Relaxed point defects in GaO (Aea2)

Each is one defect in a periodic cell, named by the atoms that it adds and removes. Nearby atoms may have rearranged, and its site needn't be the most stable one. Unless it was free, the lattice is the bulk crystal's, which may come from another functional.

One Ga vacancy (Ga31O32, charge -1), loosely relaxed in r2SCAN:
63
Lattice="0 0 10.1032 -10.943 0 0 -5.4715 -8.4013 5.0516" pbc="T T T"
O -7.43 -2.421 1.92
O -10.209 -1.769 1.916
O -2.006 -2.495 1.953
O -4.742 -1.627 2.027
Ga -11.292 -3.104 2.735
Ga -8.605 -1.108 2.69
Ga -5.863 -3.038 2.778
Ga -3.009 -1.112 2.762
O -7.455 -6.727 4.55
O -10.176 -6.007 4.537
O -6.224 -2.461 4.52
O -11.724 -2.408 4.453
O -8.967 -1.711 4.455
O -3.492 -1.707 4.485
O -13.122 -6.854 4.569
O -4.822 -5.772 4.596
Ga -13.969 -5.405 5.23
Ga -8.625 -5.382 5.244
Ga -7.895 -3.076 5.221
Ga -2.389 -3.077 5.218
Ga -10.59 -1.115 5.23
Ga -5.132 -1.069 5.222
Ga -5.794 -7.234 5.278
O -7.513 -2.518 6.995
O -2.046 -2.516 7.007
O -10.246 -1.724 6.986
O -4.764 -1.632 7.014
O -6.097 -6.732 7.094
O -14.297 -5.819 7.08
O -8.825 -5.807 7.099
O -11.474 -7.043 7.396
Ga -13.242 -7.266 7.748
Ga -10.604 -5.478 7.707
Ga -11.312 -3.128 7.703
Ga -5.842 -3.029 7.672
Ga -8.588 -1.132 7.725
Ga -3.079 -1.113 7.713
Ga -7.8 -7.202 7.795
Ga -5.037 -5.32 7.774
O -11.669 -2.505 9.481
O -6.258 -2.375 9.459
O -8.967 -1.729 9.491
O -13.076 -6.765 9.623
O -7.512 -6.706 9.604
O -10.266 -5.766 9.608
O -4.816 -5.768 9.61
O -3.413 -1.648 9.55
Ga -11.343 -7.177 10.259
Ga -5.828 -7.202 10.329
Ga -14.055 -5.362 10.349
Ga -8.597 -5.334 10.335
Ga -2.308 -3.085 10.287
Ga -7.892 -3.033 10.29
Ga -10.584 -1.156 10.265
Ga -5.017 -1.473 10.371
O -11.695 -6.685 12.073
O -6.18 -6.682 12.123
O -14.411 -5.856 12.134
O -8.912 -5.861 12.116
Ga -13.302 -7.248 12.906
Ga -7.848 -7.213 12.871
Ga -5.106 -5.325 12.886
Ga -10.598 -5.435 12.969

One Ga vacancy (Ga31O32, charge -3), loosely relaxed in r2SCAN:
63
Lattice="0 0 10.1032 -10.943 0 0 -5.4715 -8.4013 5.0516" pbc="T T T"
O -4.784 -1.606 1.93
O -7.547 -2.562 1.994
O -2.047 -2.517 1.954
O -10.265 -1.669 1.952
Ga -5.808 -2.971 2.643
Ga -3.138 -1.118 2.641
Ga -11.32 -3.069 2.691
Ga -8.59 -1.137 2.689
O -6.163 -2.448 4.448
O -11.674 -2.461 4.464
O -8.925 -1.699 4.483
O -3.433 -1.631 4.463
O -13.157 -6.745 4.596
O -7.512 -6.729 4.553
O -10.227 -5.669 4.596
O -4.879 -5.746 4.581
Ga -5.825 -7.237 5.243
Ga -14.045 -5.325 5.246
Ga -7.782 -3.047 5.219
Ga -2.386 -3.02 5.214
Ga -5.088 -1.107 5.238
Ga -8.586 -5.307 5.259
Ga -10.567 -1.161 5.259
O -7.428 -2.481 7.001
O -1.955 -2.481 6.983
O -4.684 -1.77 6.966
O -10.186 -1.742 7.022
O -6.106 -6.769 7.07
O -14.31 -5.831 7.082
O -8.805 -5.781 7.105
O -11.477 -7.013 7.382
Ga -13.232 -7.28 7.726
Ga -10.592 -5.475 7.707
Ga -11.279 -3.136 7.736
Ga -7.821 -7.242 7.763
Ga -5.061 -5.351 7.791
Ga -5.8 -3.052 7.814
Ga -3.082 -1.187 7.805
Ga -8.525 -1.147 7.774
O -11.63 -2.583 9.534
O -8.938 -1.76 9.529
O -3.42 -1.805 9.514
O -13.067 -6.829 9.628
O -7.515 -6.753 9.587
O -4.797 -5.88 9.603
O -10.266 -5.819 9.606
O -6.192 -2.584 9.572
Ga -5.205 -0.767 10.166
Ga -5.849 -7.259 10.347
Ga -11.34 -7.215 10.297
Ga -8.6 -5.365 10.334
Ga -7.822 -3.095 10.291
Ga -2.379 -3.113 10.279
Ga -10.583 -1.176 10.25
Ga -14.048 -5.416 10.358
O -6.215 -6.703 12.13
O -11.706 -6.649 12.094
O -14.449 -5.936 12.132
O -8.945 -5.918 12.118
Ga -5.135 -5.302 12.848
Ga -7.883 -7.272 12.876
Ga -10.595 -5.364 12.949
Ga -13.284 -7.247 12.964

One Ga vacancy (Ga31O32, charge -2, atomic moments summing to 0.7 μB), loosely relaxed in r2SCAN:
63
Lattice="0 0 10.1032 -10.943 0 0 -5.4715 -8.4013 5.0516" pbc="T T T"
O -10.241 -1.717 1.94
O -4.746 -1.659 1.944
O -7.499 -2.505 1.964
O -2.025 -2.498 1.953
Ga -11.311 -3.09 2.707
Ga -5.831 -3.01 2.7
Ga -8.596 -1.13 2.696
Ga -3.09 -1.121 2.698
O -11.697 -2.455 4.463
O -6.195 -2.452 4.474
O -8.945 -1.711 4.475
O -3.47 -1.68 4.471
O -13.136 -6.823 4.576
O -7.478 -6.733 4.551
O -10.197 -5.856 4.559
O -4.844 -5.768 4.591
Ga -13.999 -5.386 5.236
Ga -7.832 -3.067 5.221
Ga -2.394 -3.059 5.212
Ga -10.582 -1.15 5.241
Ga -5.116 -1.085 5.225
Ga -5.806 -7.24 5.266
Ga -8.601 -5.35 5.251
O -7.469 -2.506 7.002
O -2.019 -2.508 6.995
O -10.23 -1.742 7.004
O -4.738 -1.68 6.993
O -6.103 -6.743 7.084
O -14.301 -5.834 7.081
O -8.816 -5.795 7.102
O -11.467 -7.041 7.418
Ga -10.597 -5.476 7.71
Ga -11.315 -3.135 7.727
Ga -8.57 -1.149 7.743
Ga -13.237 -7.276 7.751
Ga -7.811 -7.222 7.783
Ga -5.045 -5.33 7.782
Ga -5.815 -3.031 7.76
Ga -3.084 -1.144 7.755
O -11.681 -2.53 9.505
O -6.195 -2.467 9.534
O -8.958 -1.758 9.506
O -3.448 -1.697 9.527
O -13.07 -6.778 9.632
O -7.513 -6.736 9.6
O -10.257 -5.775 9.612
O -4.806 -5.828 9.603
Ga -11.335 -7.183 10.266
Ga -5.833 -7.234 10.336
Ga -14.058 -5.368 10.35
Ga -8.583 -5.339 10.33
Ga -7.832 -3.056 10.284
Ga -2.389 -3.063 10.284
Ga -10.587 -1.174 10.26
Ga -5.115 -1.051 10.282
O -11.684 -6.684 12.087
O -6.181 -6.7 12.127
O -14.417 -5.879 12.134
O -8.911 -5.874 12.114
Ga -13.294 -7.247 12.92
Ga -7.853 -7.233 12.868
Ga -10.589 -5.4 12.949
Ga -5.115 -5.314 12.872

One O vacancy (Ga32O31, charge +2), relaxed in r2SCAN:
63
Lattice="0 0 10.1032 -10.943 0 0 -5.4715 -8.4013 5.0516" pbc="T T T"
O -2.073 -2.551 2.049
O -7.544 -2.485 2.032
O -10.306 -1.615 2.026
O -4.802 -1.614 2.075
Ga -11.325 -3.063 2.717
Ga -5.868 -3.025 2.741
Ga -8.663 -1.207 2.787
Ga -3.111 -1.18 2.807
O -12.995 -6.761 4.444
O -7.482 -6.679 4.43
O -10.256 -5.846 4.476
O -4.764 -5.844 4.467
O -11.638 -2.598 4.549
O -6.183 -2.55 4.547
O -8.923 -1.685 4.574
O -3.423 -1.712 4.591
Ga -13.988 -5.271 4.829
Ga -11.319 -7.197 5.237
Ga -5.842 -7.222 5.19
Ga -8.583 -5.353 5.206
Ga -7.84 -3.074 5.291
Ga -2.338 -3.035 5.335
Ga -10.608 -1.223 5.293
Ga -5.108 -1.215 5.314
O -8.978 -5.991 6.946
O -6.198 -6.723 6.968
O -11.82 -6.56 6.988
O -2.049 -2.629 7.13
O -7.53 -2.501 7.07
O -4.745 -1.786 7.085
O -10.294 -1.682 7.09
Ga -7.868 -7.297 7.716
Ga -10.547 -5.354 7.791
Ga -3.095 -1.191 7.826
Ga -8.622 -1.144 7.781
Ga -11.292 -3.08 7.867
Ga -5.907 -2.996 7.885
Ga -13.102 -7.451 7.963
Ga -5.762 -5.358 8.174
O -7.193 -6.366 9.329
O -4.556 -6.083 9.42
O -10.06 -6.032 9.489
O -12.81 -6.675 9.606
O -11.659 -2.514 9.632
O -8.943 -1.625 9.587
O -3.452 -1.644 9.63
O -6.2 -2.428 9.654
Ga -5.745 -7.321 10.281
Ga -13.982 -5.334 10.287
Ga -8.523 -5.284 10.285
Ga -7.877 -2.969 10.338
Ga -2.393 -3.025 10.343
Ga -10.608 -1.103 10.31
Ga -11.166 -7.284 10.371
Ga -5.098 -1.077 10.38
O -6.184 -6.717 12.006
O -8.911 -5.939 12.011
O -11.623 -6.725 12.101
O -14.375 -5.841 12.093
Ga -13.31 -7.292 12.732
Ga -7.836 -7.289 12.783
Ga -10.547 -5.339 12.788
Ga -5.162 -5.327 12.754

One O vacancy (Ga32O31, charge -2), loosely relaxed in r2SCAN:
63
Lattice="0 0 10.1032 -10.943 0 0 -5.4715 -8.4013 5.0516" pbc="T T T"
O -2.028 -2.543 2.014
O -10.232 -1.727 2.05
O -4.765 -1.735 2.034
O -7.523 -2.628 2.087
Ga -11.319 -3.077 2.807
Ga -5.834 -3.095 2.816
Ga -3.112 -1.193 2.798
Ga -8.526 -1.112 2.766
O -7.401 -6.628 4.428
O -4.572 -6.229 4.396
O -12.805 -6.548 4.462
O -10.107 -5.925 4.477
O -11.696 -2.532 4.581
O -6.201 -2.493 4.576
O -8.971 -1.664 4.554
O -3.46 -1.747 4.577
Ga -5.839 -7.334 5.225
Ga -11.255 -7.234 5.219
Ga -8.497 -5.315 5.239
Ga -2.434 -3.226 5.339
Ga -7.88 -2.983 5.311
Ga -10.64 -1.117 5.264
Ga -5.105 -1.135 5.315
Ga -14.207 -5.517 5.806
O -6.202 -6.761 6.986
O -8.826 -5.838 7.03
O -11.366 -6.9 7.088
O -2.072 -2.543 7.119
O -7.594 -2.334 7.055
O -10.333 -1.596 7.094
O -4.827 -1.628 7.126
Ga -13.279 -7.119 7.522
Ga -5.097 -5.219 7.457
Ga -10.527 -5.359 7.735
Ga -7.841 -7.273 7.761
Ga -11.325 -3.065 7.778
Ga -3.127 -1.147 7.812
Ga -8.672 -1.023 7.849
Ga -6.006 -3.023 7.853
O -4.742 -5.858 9.34
O -12.95 -6.685 9.42
O -7.512 -6.712 9.537
O -10.224 -5.856 9.539
O -11.631 -2.629 9.612
O -8.948 -1.68 9.62
O -3.411 -1.653 9.625
O -6.217 -2.455 9.665
Ga -11.336 -7.231 10.234
Ga -5.796 -7.172 10.196
Ga -14.071 -5.372 10.175
Ga -8.572 -5.337 10.286
Ga -2.387 -3.085 10.324
Ga -7.86 -3.042 10.372
Ga -10.626 -1.226 10.378
Ga -5.093 -1.128 10.36
O -11.699 -6.685 12.018
O -6.202 -6.637 11.986
O -14.433 -5.9 11.959
O -8.95 -5.913 12.048
Ga -7.822 -7.235 12.776
Ga -10.605 -5.38 12.833
Ga -13.356 -7.143 12.905
Ga -5.063 -5.402 12.884

One O vacancy (Ga32O31, charge -4), loosely relaxed in r2SCAN:
63
Lattice="0 0 10.1032 -10.943 0 0 -5.4715 -8.4013 5.0516" pbc="T T T"
O -1.975 -2.478 2.018
O -7.45 -2.438 2.008
O -10.197 -1.732 1.998
O -4.728 -1.676 2.046
Ga -5.811 -3.124 2.747
Ga -11.289 -3.076 2.768
Ga -3.045 -1.134 2.787
Ga -8.555 -1.042 2.764
O -4.733 -5.972 4.278
O -7.554 -6.816 4.408
O -12.887 -6.709 4.44
O -10.208 -5.906 4.525
O -8.884 -1.716 4.535
O -3.405 -1.747 4.55
O -11.624 -2.572 4.561
O -6.153 -2.582 4.552
Ga -5.839 -7.191 5.157
Ga -11.322 -7.229 5.321
Ga -8.501 -5.445 5.291
Ga -2.369 -3.219 5.281
Ga -7.834 -3.103 5.283
Ga -5.077 -1.203 5.262
Ga -10.579 -1.08 5.258
Ga -14.173 -5.618 5.42
O -6.411 -6.363 6.74
O -9.08 -6.014 7.019
O -2.013 -2.52 7.049
O -4.783 -1.765 7.05
O -11.822 -6.636 7.052
O -7.478 -2.612 7.089
O -10.19 -1.684 7.06
Ga -13.719 -6.962 7.69
Ga -7.767 -7.192 7.76
Ga -10.678 -5.354 7.789
Ga -5.761 -3.244 7.833
Ga -11.291 -3.016 7.793
Ga -8.508 -1.166 7.774
Ga -3.138 -1.175 7.757
Ga -4.861 -5.61 8.011
O -13.035 -6.848 9.586
O -7.653 -6.702 9.59
O -10.337 -5.836 9.598
O -11.614 -2.471 9.58
O -6.174 -2.464 9.559
O -8.883 -1.628 9.589
O -3.422 -1.636 9.586
Ga -5.767 -7.034 10.038
Ga -14.126 -5.292 10.106
Ga -11.358 -7.311 10.251
Ga -8.638 -5.289 10.291
Ga -7.812 -2.998 10.341
Ga -2.334 -3.046 10.326
Ga -10.555 -1.095 10.346
Ga -5.085 -1.137 10.361
O -5.094 -5.252 10.494
O -11.517 -6.852 12.096
O -6.15 -6.944 12.055
O -14.165 -5.832 12.056
O -8.879 -5.833 12.089
Ga -5.052 -5.419 12.494
Ga -7.836 -7.299 12.712
Ga -13.254 -7.248 12.783
Ga -10.573 -5.4 12.843

One O vacancy (Ga32O31, charge +1, atomic moments summing to 0.6 μB), loosely relaxed in r2SCAN:
63
Lattice="0 0 10.1032 -10.943 0 0 -5.4715 -8.4013 5.0516" pbc="T T T"
O -2.038 -2.53 2.041
O -7.514 -2.428 2.05
O -10.28 -1.648 2.039
O -4.766 -1.665 2.063
Ga -11.314 -3.071 2.752
Ga -5.861 -3.037 2.774
Ga -3.106 -1.213 2.844
Ga -8.637 -1.088 2.774
O -12.899 -6.687 4.429
O -7.46 -6.651 4.422
O -10.19 -5.908 4.419
O -4.706 -5.949 4.502
O -11.669 -2.622 4.579
O -6.199 -2.54 4.569
O -3.448 -1.788 4.607
O -8.938 -1.623 4.563
Ga -5.859 -7.27 5.196
Ga -11.264 -7.242 5.198
Ga -8.569 -5.328 5.183
Ga -7.878 -3.024 5.283
Ga -10.643 -1.214 5.297
Ga -5.116 -1.197 5.317
Ga -14.027 -5.518 5.385
Ga -2.378 -3.145 5.385
O -8.923 -5.948 6.935
O -6.215 -6.778 6.98
O -11.667 -6.657 6.957
O -2.026 -2.581 7.148
O -7.544 -2.471 7.07
O -4.759 -1.755 7.099
O -10.282 -1.674 7.093
Ga -7.897 -7.301 7.74
Ga -13.353 -7.135 7.699
Ga -10.535 -5.37 7.752
Ga -3.095 -1.176 7.826
Ga -8.619 -1.098 7.798
Ga -11.28 -3.086 7.857
Ga -5.923 -3 7.865
Ga -5.778 -5.372 8.13
O -7.206 -6.345 9.331
O -12.834 -6.602 9.446
O -4.576 -6.075 9.392
O -10.047 -6.046 9.455
O -11.625 -2.581 9.648
O -8.931 -1.613 9.602
O -3.421 -1.647 9.631
O -6.184 -2.479 9.658
Ga -11.253 -7.278 10.251
Ga -5.749 -7.283 10.304
Ga -13.994 -5.343 10.259
Ga -8.543 -5.261 10.278
Ga -2.381 -3.042 10.35
Ga -10.616 -1.148 10.336
Ga -7.876 -2.957 10.374
Ga -5.082 -1.117 10.378
O -11.674 -6.683 11.999
O -6.191 -6.675 12.024
O -14.428 -5.905 12.013
O -8.919 -5.936 11.994
Ga -7.835 -7.264 12.782
Ga -13.32 -7.227 12.777
Ga -10.567 -5.355 12.759
Ga -5.096 -5.337 12.835

One O vacancy (Ga32O31, charge -1, atomic moments summing to 0.7 μB), loosely relaxed in r2SCAN:
63
Lattice="0 0 10.1032 -10.943 0 0 -5.4715 -8.4013 5.0516" pbc="T T T"
O -2.02 -2.531 2.017
O -10.239 -1.712 2.047
O -4.753 -1.707 2.032
O -7.501 -2.551 2.052
Ga -11.316 -3.075 2.796
Ga -5.833 -3.066 2.797
Ga -3.093 -1.176 2.79
Ga -8.557 -1.115 2.763
O -7.441 -6.66 4.445
O -12.873 -6.599 4.489
O -4.65 -6.105 4.463
O -10.154 -5.937 4.468
O -11.685 -2.542 4.582
O -6.193 -2.505 4.573
O -8.947 -1.657 4.557
O -3.455 -1.732 4.568
Ga -11.275 -7.253 5.231
Ga -5.858 -7.331 5.226
Ga -8.535 -5.333 5.23
Ga -2.422 -3.171 5.332
Ga -7.871 -3.011 5.299
Ga -10.625 -1.129 5.275
Ga -5.108 -1.131 5.296
Ga -14.137 -5.525 5.637
O -6.179 -6.734 6.991
O -8.876 -5.887 7.011
O -11.515 -6.798 7.051
O -2.058 -2.536 7.112
O -7.558 -2.426 7.07
O -10.295 -1.62 7.09
O -4.807 -1.623 7.104
Ga -13.349 -7.151 7.583
Ga -5.052 -5.284 7.571
Ga -10.544 -5.352 7.745
Ga -7.828 -7.262 7.768
Ga -11.314 -3.055 7.789
Ga -5.911 -3.029 7.82
Ga -8.626 -1.075 7.833
Ga -3.114 -1.14 7.809
O -12.96 -6.662 9.423
O -4.726 -5.889 9.392
O -7.5 -6.7 9.541
O -10.221 -5.876 9.534
O -11.63 -2.594 9.608
O -6.18 -2.504 9.634
O -8.925 -1.672 9.617
O -3.413 -1.648 9.617
Ga -11.341 -7.234 10.232
Ga -5.812 -7.198 10.236
Ga -14.059 -5.355 10.23
Ga -8.574 -5.337 10.289
Ga -2.377 -3.063 10.33
Ga -7.843 -3.042 10.354
Ga -10.603 -1.206 10.366
Ga -5.094 -1.141 10.35
O -11.714 -6.684 12.019
O -6.206 -6.646 12.014
O -14.44 -5.915 11.997
O -8.954 -5.915 12.049
Ga -7.834 -7.242 12.784
Ga -10.603 -5.377 12.818
Ga -13.346 -7.184 12.875
Ga -5.083 -5.375 12.875

One O vacancy (Ga32O31, charge -3, atomic moments summing to 0.6 μB), loosely relaxed in r2SCAN:
63
Lattice="0 0 10.1032 -10.943 0 0 -5.4715 -8.4013 5.0516" pbc="T T T"
O -7.451 -2.554 1.961
O -1.986 -2.463 1.965
O -10.172 -1.737 1.953
O -4.749 -1.642 2.013
Ga -11.295 -3.053 2.708
Ga -5.777 -3.117 2.697
Ga -8.493 -1.139 2.691
Ga -3.06 -1.105 2.715
O -4.81 -5.913 4.272
O -13.023 -6.679 4.526
O -6.141 -2.584 4.497
O -11.594 -2.457 4.478
O -8.855 -1.697 4.501
O -3.404 -1.634 4.504
O -7.578 -6.788 4.601
O -10.282 -5.874 4.563
Ga -5.803 -7.174 5.232
Ga -2.338 -3.092 5.177
Ga -5.088 -1.198 5.249
Ga -10.509 -1.1 5.212
Ga -11.422 -7.214 5.339
Ga -14.251 -5.358 5.324
Ga -8.607 -5.37 5.303
Ga -7.808 -3.084 5.256
O -6.128 -6.557 7.006
O -7.451 -2.58 7.045
O -1.98 -2.446 6.976
O -4.763 -1.756 7.024
O -10.165 -1.686 6.993
O -11.861 -6.599 7.09
O -9.003 -5.926 7.078
Ga -4.471 -5.405 7.539
Ga -7.738 -7.196 7.758
Ga -10.657 -5.339 7.829
Ga -5.744 -3.237 7.791
Ga -11.298 -2.997 7.762
Ga -8.493 -1.164 7.764
Ga -3.141 -1.179 7.774
Ga -13.617 -7.131 7.856
O -6.185 -2.5 9.527
O -11.663 -2.433 9.533
O -8.908 -1.711 9.538
O -7.588 -6.794 9.613
O -10.304 -5.885 9.619
O -3.474 -1.668 9.58
O -13.023 -6.848 9.682
Ga -14.22 -5.341 10.074
Ga -11.347 -7.316 10.336
Ga -8.603 -5.367 10.319
Ga -7.817 -3.077 10.283
Ga -2.369 -3.076 10.295
Ga -10.55 -1.1 10.305
Ga -5.14 -1.132 10.323
Ga -5.881 -7.211 10.358
O -5.166 -5.506 10.399
O -14.215 -5.828 12.044
O -8.894 -5.858 12.141
O -6.211 -6.978 12.236
O -11.554 -6.83 12.17
Ga -5.074 -5.419 12.502
Ga -13.305 -7.216 12.835
Ga -7.911 -7.301 12.904
Ga -10.598 -5.368 12.859

One interstitial Ga atom (Ga33O32, charge +1), relaxed in r2SCAN:
65
Lattice="0 0 10.1032 -10.943 0 0 -5.4715 -8.4013 5.0516" pbc="T T T"
O -10.132 -1.864 1.895
O -7.428 -2.547 1.971
O -1.971 -2.425 1.951
O -4.728 -1.659 1.959
Ga -11.333 -3.136 2.72
Ga -5.766 -3.037 2.717
Ga -3.098 -1.118 2.729
Ga -8.474 -1.233 2.753
Ga -0.046 -0.032 2.791
O -7.551 -6.753 4.506
O -12.973 -6.728 4.483
O -10.255 -5.883 4.514
O -4.757 -5.88 4.492
O -11.659 -2.489 4.483
O -6.19 -2.494 4.485
O -8.928 -1.713 4.527
O -3.45 -1.699 4.487
Ga -11.32 -7.269 5.23
Ga -5.867 -7.218 5.177
Ga -14.033 -5.372 5.244
Ga -8.588 -5.348 5.233
Ga -7.822 -3.077 5.25
Ga -2.371 -3.057 5.238
Ga -5.107 -1.139 5.23
Ga -10.576 -1.17 5.337
O -11.676 -6.762 7.024
O -6.277 -6.551 6.953
O -14.429 -5.963 7.007
O -8.98 -5.837 7.025
O -7.471 -2.536 7.029
O -2.023 -2.492 7.007
O -4.759 -1.657 7.016
O -10.211 -1.751 7.081
Ga -3.099 -1.128 7.747
Ga -13.321 -7.28 7.786
Ga -7.949 -7.156 7.812
Ga -10.652 -5.37 7.773
Ga -5.078 -5.277 7.772
Ga -11.345 -3.093 7.768
Ga -5.806 -3.019 7.773
Ga -8.537 -1.164 7.752
O -12.958 -6.695 9.542
O -10.216 -5.916 9.537
O -4.745 -5.921 9.532
O -11.656 -2.528 9.541
O -3.44 -1.673 9.53
O -7.481 -6.686 9.585
O -6.159 -2.525 9.561
O -8.859 -1.648 9.554
Ga -10.545 -1.19 10.225
Ga -11.308 -7.264 10.284
Ga -14.041 -5.339 10.292
Ga -8.59 -5.321 10.306
Ga -7.825 -3.05 10.288
Ga -2.382 -3.028 10.295
Ga -5.096 -1.137 10.275
Ga -5.83 -7.23 10.392
O -11.654 -6.751 12.072
O -6.201 -6.655 12.138
O -14.388 -5.905 12.062
O -8.938 -5.862 12.086
Ga -13.318 -7.272 12.802
Ga -7.875 -7.238 12.807
Ga -10.608 -5.392 12.83
Ga -5.07 -5.311 12.824

One interstitial Ga atom (Ga33O32, charge +3), loosely relaxed in r2SCAN:
65
Lattice="0 0 10.1032 -10.943 0 0 -5.4715 -8.4013 5.0516" pbc="T T T"
O -1.986 -2.441 1.949
O -7.517 -2.533 1.964
O -4.763 -1.679 1.963
O -10.34 -1.444 2.097
Ga -11.34 -3.139 2.661
Ga -5.835 -3.066 2.685
Ga -3.145 -1.203 2.753
Ga -8.405 -1.131 2.759
Ga -0.239 -0.106 3.121
O -12.965 -6.726 4.475
O -7.505 -6.74 4.498
O -10.247 -5.87 4.484
O -4.788 -5.863 4.519
O -11.691 -2.568 4.454
O -6.162 -2.527 4.47
O -8.861 -1.739 4.5
O -3.437 -1.677 4.528
Ga -5.838 -7.268 5.142
Ga -11.309 -7.263 5.214
Ga -14.03 -5.381 5.222
Ga -8.58 -5.354 5.181
Ga -7.763 -3.114 5.243
Ga -5.12 -1.157 5.244
Ga -2.421 -3.077 5.274
Ga -10.499 -1.433 5.269
O -11.637 -6.704 6.997
O -14.399 -5.944 6.993
O -8.919 -5.861 6.983
O -7.526 -2.552 7.033
O -2.002 -2.49 7.017
O -4.768 -1.725 7.013
O -6.097 -6.952 7.134
O -10.27 -1.592 7.061
Ga -10.595 -5.328 7.736
Ga -5.052 -5.315 7.729
Ga -3.125 -1.153 7.746
Ga -13.26 -7.213 7.778
Ga -8.028 -7.194 7.835
Ga -11.322 -3.047 7.788
Ga -5.86 -3.048 7.764
Ga -8.522 -1.126 7.758
O -12.941 -6.689 9.548
O -7.529 -6.588 9.546
O -10.212 -5.925 9.491
O -4.693 -5.871 9.517
O -3.436 -1.671 9.538
O -11.615 -2.539 9.586
O -6.162 -2.544 9.555
O -8.902 -1.639 9.56
Ga -10.574 -1.114 10.186
Ga -11.294 -7.269 10.271
Ga -5.9 -6.986 10.309
Ga -13.978 -5.327 10.317
Ga -8.661 -5.257 10.303
Ga -7.839 -3.025 10.261
Ga -2.379 -3.021 10.278
Ga -5.1 -1.141 10.265
O -11.641 -6.701 12.046
O -6.128 -6.828 12.105
O -14.392 -5.897 12.068
O -8.877 -5.861 12.079
Ga -7.875 -7.281 12.806
Ga -13.287 -7.247 12.794
Ga -10.548 -5.396 12.799
Ga -5.087 -5.355 12.824

One interstitial Ga atom (Ga33O32, charge -1), loosely relaxed in r2SCAN:
65
Lattice="0 0 10.1032 -10.943 0 0 -5.4715 -8.4013 5.0516" pbc="T T T"
O -4.777 -1.88 1.943
O -7.528 -2.899 2.015
O -1.99 -2.483 1.979
O -10.126 -1.735 2.012
Ga -5.814 -3.224 2.734
Ga -11.294 -3.086 2.735
Ga -3.183 -1.131 2.687
Ga -8.21 -1.29 2.755
O -7.483 -6.738 4.449
O -12.91 -6.694 4.492
O -4.642 -6 4.453
O -10.191 -5.921 4.508
O -6.174 -2.61 4.511
O -11.617 -2.5 4.511
O -8.868 -1.751 4.527
O -3.461 -1.692 4.491
Ga -13.986 -5.325 5.225
Ga -2.353 -3.027 5.216
Ga -5.142 -1.156 5.179
Ga -11.29 -7.243 5.321
Ga -5.849 -7.167 5.285
Ga -8.524 -5.418 5.333
Ga -7.835 -3.13 5.3
Ga -10.503 -1.156 5.265
O -6.387 -6.103 6.784
O -11.806 -6.679 7.04
O -9.023 -6.029 7.041
O -2.025 -2.485 7.008
O -4.788 -1.558 7.007
O -14.337 -5.645 7.052
O -7.498 -2.5 7.055
O -10.225 -1.685 7.059
Ga -7.715 -7.321 7.748
Ga -16.149 -8.197 7.766
Ga -13.557 -7.287 7.766
Ga -10.649 -5.392 7.759
Ga -5.062 -5.13 7.759
Ga -11.323 -3.06 7.765
Ga -5.812 -2.917 7.803
Ga -8.566 -1.144 7.804
Ga -3.109 -1.129 7.757
O -11.671 -2.466 9.545
O -3.492 -1.72 9.522
O -13.075 -6.762 9.554
O -7.54 -6.763 9.576
O -10.335 -5.873 9.565
O -4.847 -5.733 9.583
O -6.259 -2.41 9.565
O -8.932 -1.685 9.586
Ga -11.389 -7.284 10.241
Ga -8.635 -5.388 10.235
Ga -5.825 -7.227 10.258
Ga -14.054 -5.334 10.279
Ga -7.866 -3.113 10.26
Ga -2.377 -3.033 10.312
Ga -10.573 -1.147 10.331
Ga -5.111 -1.136 10.35
O -14.362 -5.925 12.047
O -8.925 -5.902 12.041
O -6.156 -6.792 12.076
O -11.651 -6.747 12.056
Ga -13.291 -7.264 12.833
Ga -7.848 -7.258 12.781
Ga -10.569 -5.396 12.831
Ga -5.066 -5.444 12.811

One interstitial Ga atom (Ga33O32, charge -3), loosely relaxed in r2SCAN:
65
Lattice="0 0 10.1032 -10.943 0 0 -5.4715 -8.4013 5.0516" pbc="T T T"
O -10.011 -2.158 1.711
O -7.418 -2.531 1.944
O -1.932 -2.38 1.899
O -4.689 -1.985 1.851
Ga -3.192 -1.069 2.626
Ga -5.838 -3.191 2.694
Ga -11.325 -3.13 2.681
Ga -8.599 -1.207 2.717
O -7.543 -6.928 4.402
O -4.658 -6.063 4.432
O -3.453 -1.708 4.432
O -12.872 -6.756 4.549
O -11.63 -2.635 4.494
O -6.135 -2.591 4.474
O -8.855 -1.894 4.464
O -10.144 -5.951 4.621
Ga -10.527 -1.147 5.042
Ga -5.875 -7.261 5.24
Ga -14.021 -5.402 5.232
Ga -7.777 -3.21 5.228
Ga -2.395 -3.082 5.162
Ga -5.119 -1.169 5.168
Ga -11.231 -7.284 5.379
Ga -8.341 -5.527 5.428
O -6.555 -6.094 6.54
O -2.052 -2.519 6.94
O -10.241 -1.598 6.893
O -14.302 -5.835 7.038
O -7.5 -2.578 6.999
O -4.804 -1.716 6.952
O -11.661 -6.676 7.112
O -8.977 -5.932 7.175
Ga -11.302 -2.973 7.656
Ga -8.552 -1.161 7.663
Ga -3.154 -1.167 7.674
Ga -13.348 -7.313 7.798
Ga -10.601 -5.289 7.794
Ga -5.813 -3.144 7.768
Ga -7.7 -7.261 7.892
Ga -5.102 -5.522 7.893
Ga -5.356 -8.072 8.167
O -11.698 -2.36 9.401
O -3.503 -1.745 9.444
O -6.285 -2.42 9.467
O -8.95 -1.613 9.451
O -13.09 -6.766 9.637
O -7.735 -6.601 9.738
O -10.447 -5.717 9.658
O -4.887 -5.291 10.095
Ga -5.892 -6.919 10.238
Ga -11.358 -7.251 10.285
Ga -7.92 -2.967 10.283
Ga -2.32 -2.991 10.251
Ga -10.577 -1.152 10.322
Ga -5.121 -1.208 10.301
Ga -13.993 -5.268 10.407
Ga -8.755 -5.2 10.357
O -11.553 -6.847 12.144
O -6.13 -6.846 12.125
O -14.21 -5.819 12.216
O -8.91 -5.792 12.159
Ga -7.879 -7.282 12.708
Ga -5.051 -5.44 12.784
Ga -13.242 -7.292 12.873
Ga -10.584 -5.421 12.968
